Relaxed structures from a DFT study of SiH4 adsorbed on InP(100)-(2×2), ending in P dimers with one H each

They can include metastable forms and reference structures, such as a clean host or a free molecule. Learned potentials proposed many of the starting structures, and made any amorphous part.

A slab (H12In32P40Si), relaxed in r2SCAN+rVV10 with the first 36 atoms held:
85
Lattice="11.7716 0 0 0 11.7716 0 0 0 31" pbc="T T F"
H 9.888 3.954 5
H 4.827 4.875 5
H 4.002 9.84 5
H 10.713 10.761 5
P 0.841 0.858 5.992
P 7.988 2.084 5.992
P 6.727 6.744 5.992
P 2.102 7.97 5.992
P 9.548 3.659 6.342
P 5.167 5.169 6.342
P 3.662 9.545 6.342
P 11.052 11.055 6.342
In 8.865 0.208 7.516
In 11.735 2.735 7.516
In 6.096 2.969 7.502
In 8.619 5.86 7.502
In 2.979 6.093 7.516
In 5.849 8.621 7.516
In 0.21 8.854 7.502
In 2.733 11.746 7.502
P 4.414 1.472 8.81
P 10.3 7.357 8.81
P 1.472 4.414 8.851
P 7.357 10.3 8.851
P 7.357 4.414 9.139
P 1.472 10.3 9.139
P 10.3 1.472 9.177
P 4.414 7.357 9.177
In 0 0 10.48
In 5.886 0 10.48
In 2.943 2.943 10.48
In 8.829 2.943 10.48
In 0 5.886 10.48
In 5.886 5.886 10.48
In 2.943 8.829 10.48
In 8.829 8.829 10.48
P 4.469 4.344 11.946
P 10.245 4.487 11.945
P 10.356 10.229 11.946
P 4.36 10.371 11.947
P 1.543 1.416 11.957
P 7.286 1.526 11.958
P 7.428 7.303 11.956
P 1.4 7.412 11.957
In 0.008 2.964 13.243
In 2.935 5.865 13.246
In 5.894 8.849 13.247
In 8.821 11.75 13.245
In 2.967 0.003 13.593
In 5.859 2.938 13.593
In 8.858 5.897 13.591
In 11.743 8.821 13.593
P 10.301 1.472 14.609
P 4.412 7.36 14.613
P 1.469 4.416 14.658
P 7.362 10.295 14.662
P 7.359 4.419 15.131
P 1.468 10.298 15.138
P 4.412 1.47 15.18
P 10.3 7.359 15.185
In 11.697 0.249 16.339
In 8.899 2.697 16.332
In 5.82 6.141 16.335
In 3.008 8.575 16.343
In 2.686 3.004 16.371
In 0.249 5.819 16.38
In 8.579 8.896 16.389
In 6.136 11.705 16.37
P 11.052 3.651 17.527
P 3.676 5.161 17.519
P 5.16 9.543 17.527
P 9.539 11.077 17.532
P 7.982 0.87 17.879
P 0.834 2.084 17.886
P 2.12 6.725 17.888
P 6.715 7.976 17.893
H 10.174 6.702 18.733
H 11.531 8.691 18.714
H 10.706 3.963 18.864
H 4.022 4.846 18.855
H 4.816 9.86 18.863
H 9.883 10.787 18.872
Si 10.755 7.772 19.588
H 9.649 8.526 20.225
H 11.633 7.172 20.616

A slab (H12In32P40Si), relaxed in r2SCAN+rVV10 with the first 36 atoms held:
85
Lattice="11.7716 0 0 0 11.7716 0 0 0 31" pbc="T T F"
H 9.888 3.954 5
H 4.827 4.875 5
H 4.002 9.84 5
H 10.713 10.761 5
P 0.841 0.858 5.992
P 7.988 2.084 5.992
P 6.727 6.744 5.992
P 2.102 7.97 5.992
P 9.548 3.659 6.342
P 5.167 5.169 6.342
P 3.662 9.545 6.342
P 11.052 11.055 6.342
In 8.865 0.208 7.516
In 11.735 2.735 7.516
In 6.096 2.969 7.502
In 8.619 5.86 7.502
In 2.979 6.093 7.516
In 5.849 8.621 7.516
In 0.21 8.854 7.502
In 2.733 11.746 7.502
P 4.414 1.472 8.81
P 10.3 7.357 8.81
P 1.472 4.414 8.851
P 7.357 10.3 8.851
P 7.357 4.414 9.139
P 1.472 10.3 9.139
P 10.3 1.472 9.177
P 4.414 7.357 9.177
In 0 0 10.48
In 5.886 0 10.48
In 2.943 2.943 10.48
In 8.829 2.943 10.48
In 0 5.886 10.48
In 5.886 5.886 10.48
In 2.943 8.829 10.48
In 8.829 8.829 10.48
P 4.47 4.343 11.946
P 10.246 4.485 11.947
P 10.355 10.229 11.946
P 4.359 10.372 11.945
P 1.542 1.417 11.956
P 7.287 1.526 11.957
P 7.429 7.302 11.957
P 1.4 7.412 11.958
In 0.008 2.964 13.247
In 2.935 5.864 13.245
In 5.894 8.85 13.243
In 8.822 11.751 13.245
In 2.972 0.011 13.591
In 5.858 2.935 13.593
In 8.853 5.889 13.594
In 11.746 8.823 13.593
P 10.298 1.474 14.614
P 4.415 7.358 14.61
P 1.477 4.409 14.662
P 7.356 10.301 14.658
P 7.355 4.412 15.138
P 1.473 10.305 15.131
P 4.415 1.473 15.184
P 10.299 7.355 15.18
In 11.707 0.256 16.336
In 8.894 2.689 16.343
In 5.811 6.135 16.339
In 3.014 8.583 16.332
In 2.694 3.01 16.388
In 0.251 5.818 16.37
In 8.573 8.89 16.371
In 6.136 11.704 16.379
P 11.047 3.657 17.526
P 3.654 5.19 17.533
P 5.167 9.537 17.527
P 9.562 11.046 17.519
P 8.007 0.839 17.888
P 0.831 2.09 17.894
P 2.097 6.754 17.879
P 6.72 7.97 17.886
H 4.237 0.819 18.736
H 5.628 2.785 18.718
H 10.703 3.974 18.862
H 3.998 4.9 18.872
H 4.822 9.85 18.864
H 9.909 10.732 18.855
Si 4.846 1.871 19.593
H 3.761 2.637 20.251
H 5.727 1.247 20.603

A slab (H12In32P40Si), relaxed in r2SCAN+rVV10 with the first 36 atoms held:
85
Lattice="11.7716 0 0 0 11.7716 0 0 0 31" pbc="T T F"
H 9.888 3.954 5
H 4.827 4.875 5
H 4.002 9.84 5
H 10.713 10.761 5
P 0.841 0.858 5.992
P 7.988 2.084 5.992
P 6.727 6.744 5.992
P 2.102 7.97 5.992
P 9.548 3.659 6.342
P 5.167 5.169 6.342
P 3.662 9.545 6.342
P 11.052 11.055 6.342
In 8.865 0.208 7.516
In 11.735 2.735 7.516
In 6.096 2.969 7.502
In 8.619 5.86 7.502
In 2.979 6.093 7.516
In 5.849 8.621 7.516
In 0.21 8.854 7.502
In 2.733 11.746 7.502
P 4.414 1.472 8.81
P 10.3 7.357 8.81
P 1.472 4.414 8.851
P 7.357 10.3 8.851
P 7.357 4.414 9.139
P 1.472 10.3 9.139
P 10.3 1.472 9.177
P 4.414 7.357 9.177
In 0 0 10.48
In 5.886 0 10.48
In 2.943 2.943 10.48
In 8.829 2.943 10.48
In 0 5.886 10.48
In 5.886 5.886 10.48
In 2.943 8.829 10.48
In 8.829 8.829 10.48
P 4.47 4.343 11.946
P 10.245 4.486 11.945
P 10.355 10.229 11.946
P 4.36 10.371 11.947
P 1.544 1.416 11.957
P 7.286 1.526 11.957
P 7.428 7.303 11.957
P 1.401 7.412 11.958
In 0.008 2.964 13.243
In 2.936 5.865 13.245
In 5.894 8.849 13.246
In 8.821 11.75 13.245
In 2.973 0.009 13.593
In 5.861 2.937 13.593
In 8.851 5.89 13.591
In 11.744 8.821 13.593
P 10.299 1.474 14.61
P 4.419 7.352 14.614
P 1.471 4.414 14.659
P 7.355 10.302 14.662
P 7.356 4.413 15.134
P 1.473 10.301 15.13
P 4.417 1.475 15.187
P 10.296 7.355 15.181
In 11.707 0.254 16.331
In 8.899 2.694 16.34
In 5.816 6.133 16.347
In 3.013 8.579 16.33
In 2.692 3.014 16.379
In 0.248 5.818 16.373
In 8.571 8.89 16.376
In 6.141 11.71 16.382
P 11.053 3.651 17.528
P 3.651 5.185 17.533
P 5.161 9.544 17.525
P 9.565 11.049 17.518
P 8.011 0.844 17.888
P 0.838 2.086 17.885
P 2.097 6.753 17.88
P 6.715 7.977 17.893
H 6.071 3.229 18.737
H 8.016 4.647 18.678
H 10.705 3.959 18.865
H 3.974 4.874 18.874
H 4.809 9.854 18.861
H 9.913 10.737 18.855
Si 7.003 4.029 19.576
H 6.247 5.107 20.256
H 7.676 3.162 20.566

A slab (H12In32P40Si), relaxed in r2SCAN+rVV10 with the first 36 atoms held:
85
Lattice="11.7716 0 0 0 11.7716 0 0 0 31" pbc="T T F"
H 9.888 3.954 5
H 4.827 4.875 5
H 4.002 9.84 5
H 10.713 10.761 5
P 0.841 0.858 5.992
P 7.988 2.084 5.992
P 6.727 6.744 5.992
P 2.102 7.97 5.992
P 9.548 3.659 6.342
P 5.167 5.169 6.342
P 3.662 9.545 6.342
P 11.052 11.055 6.342
In 8.865 0.208 7.516
In 11.735 2.735 7.516
In 6.096 2.969 7.502
In 8.619 5.86 7.502
In 2.979 6.093 7.516
In 5.849 8.621 7.516
In 0.21 8.854 7.502
In 2.733 11.746 7.502
P 4.414 1.472 8.81
P 10.3 7.357 8.81
P 1.472 4.414 8.851
P 7.357 10.3 8.851
P 7.357 4.414 9.139
P 1.472 10.3 9.139
P 10.3 1.472 9.177
P 4.414 7.357 9.177
In 0 0 10.48
In 5.886 0 10.48
In 2.943 2.943 10.48
In 8.829 2.943 10.48
In 0 5.886 10.48
In 5.886 5.886 10.48
In 2.943 8.829 10.48
In 8.829 8.829 10.48
P 4.47 4.343 11.946
P 10.245 4.486 11.947
P 10.355 10.229 11.946
P 4.359 10.372 11.946
P 1.542 1.418 11.956
P 7.286 1.527 11.957
P 7.429 7.302 11.957
P 1.4 7.412 11.958
In 0.008 2.964 13.247
In 2.935 5.865 13.245
In 5.893 8.849 13.243
In 8.821 11.751 13.245
In 2.971 0.011 13.591
In 5.858 2.936 13.593
In 8.852 5.89 13.594
In 11.745 8.823 13.593
P 10.297 1.474 14.614
P 4.415 7.358 14.61
P 1.476 4.41 14.662
P 7.355 10.301 14.658
P 7.354 4.413 15.139
P 1.473 10.305 15.132
P 4.415 1.474 15.184
P 10.298 7.356 15.18
In 11.706 0.256 16.336
In 8.894 2.69 16.343
In 5.811 6.136 16.34
In 3.013 8.583 16.333
In 2.693 3.011 16.387
In 0.251 5.819 16.37
In 8.572 8.891 16.372
In 6.136 11.705 16.378
P 11.046 3.657 17.526
P 3.654 5.189 17.533
P 5.166 9.538 17.527
P 9.56 11.048 17.519
P 8.004 0.841 17.887
P 0.83 2.091 17.893
P 2.096 6.754 17.88
P 6.72 7.971 17.886
H 4.224 0.817 18.723
H 5.62 2.781 18.732
H 10.702 3.975 18.862
H 3.997 4.897 18.873
H 4.821 9.853 18.863
H 9.907 10.734 18.855
Si 4.832 1.86 19.593
H 3.746 2.621 20.255
H 5.708 1.222 20.598
